Relaxed crystal structures

Cs2K2OI2 (I4/mmm), relaxed in r2SCAN+rVV10:
{"group": "I4/mmm", "cell": {"a": 5.434, "c": 18.443}, "sites": [["Cs", "4e", 0, 0, 0.1495], ["K", "4c", 0, 0.5, 0], ["O", "2a", 0, 0, 0], ["I", "4e", 0, 0, 0.368]]}

Ba4As2O (I4/mmm), relaxed in r2SCAN+rVV10:
{"group": "I4/mmm", "cell": {"a": 5.135, "c": 17.238}, "sites": [["Ba", "4e", 0, 0, 0.175], ["Ba", "4c", 0, 0.5, 0], ["O", "2a", 0, 0, 0], ["As", "4e", 0, 0, 0.364]]}

Ca4Sb2O (I4/mmm), relaxed in r2SCAN+rVV10:
{"group": "I4/mmm", "cell": {"a": 4.669, "c": 16.208}, "sites": [["Ca", "4e", 0, 0, 0.1651], ["Ca", "4c", 0, 0.5, 0], ["O", "2a", 0, 0, 0], ["Sb", "4e", 0, 0, 0.3607]]}

Ca4P2O (I4/mmm), relaxed in r2SCAN+rVV10:
{"group": "I4/mmm", "cell": {"a": 4.472, "c": 14.997}, "sites": [["Ca", "4e", 0, 0, 0.1731], ["Ca", "4c", 0, 0.5, 0], ["O", "2a", 0, 0, 0], ["P", "4e", 0, 0, 0.3639]]}

Ba2ZrSe4 (I4/mmm), relaxed in r2SCAN+rVV10:
{"group": "I4/mmm", "cell": {"a": 5.168, "c": 16.374}, "sites": [["Ba", "4e", 0, 0, 0.3589], ["Se", "4c", 0, 0.5, 0], ["Zr", "2a", 0, 0, 0], ["Se", "4e", 0, 0, 0.1653]]}

Ba2ZrS4 (I4/mmm), relaxed in r2SCAN+rVV10:
{"group": "I4/mmm", "cell": {"a": 4.96, "c": 15.76}, "sites": [["Ba", "4e", 0, 0, 0.3582], ["S", "4c", 0, 0.5, 0], ["Zr", "2a", 0, 0, 0], ["S", "4e", 0, 0, 0.1636]]}

Ca2Sc2CSb2 (I4/mmm), relaxed in r2SCAN+rVV10:
{"group": "I4/mmm", "cell": {"a": 4.536, "c": 15.82}, "sites": [["Ca", "4e", 0, 0, 0.1625], ["Sc", "4c", 0, 0.5, 0], ["C", "2a", 0, 0, 0], ["Sb", "4e", 0, 0, 0.3671]]}

Ca2Mg2As2O (I4/mmm), relaxed in r2SCAN+rVV10:
{"group": "I4/mmm", "cell": {"a": 4.196, "c": 14.937}, "sites": [["Ca", "4e", 0, 0, 0.1657], ["Mg", "4c", 0, 0.5, 0], ["O", "2a", 0, 0, 0], ["As", "4e", 0, 0, 0.3697]]}

Na2Sc2As2O (I4/mmm), relaxed in r2SCAN+rVV10:
{"group": "I4/mmm", "cell": {"a": 4.276, "c": 15.069}, "sites": [["Na", "4e", 0, 0, 0.1813], ["Sc", "4c", 0, 0.5, 0], ["O", "2a", 0, 0, 0], ["As", "4e", 0, 0, 0.3791]]}

Ca4As2O (I4/mmm), relaxed in r2SCAN:
{"group": "I4/mmm", "cell": {"a": 4.535, "c": 15.386}, "sites": [["Ca", "4e", 0, 0, 0.1712], ["Ca", "4c", 0, 0.5, 0], ["O", "2a", 0, 0, 0], ["As", "4e", 0, 0, 0.363]]}
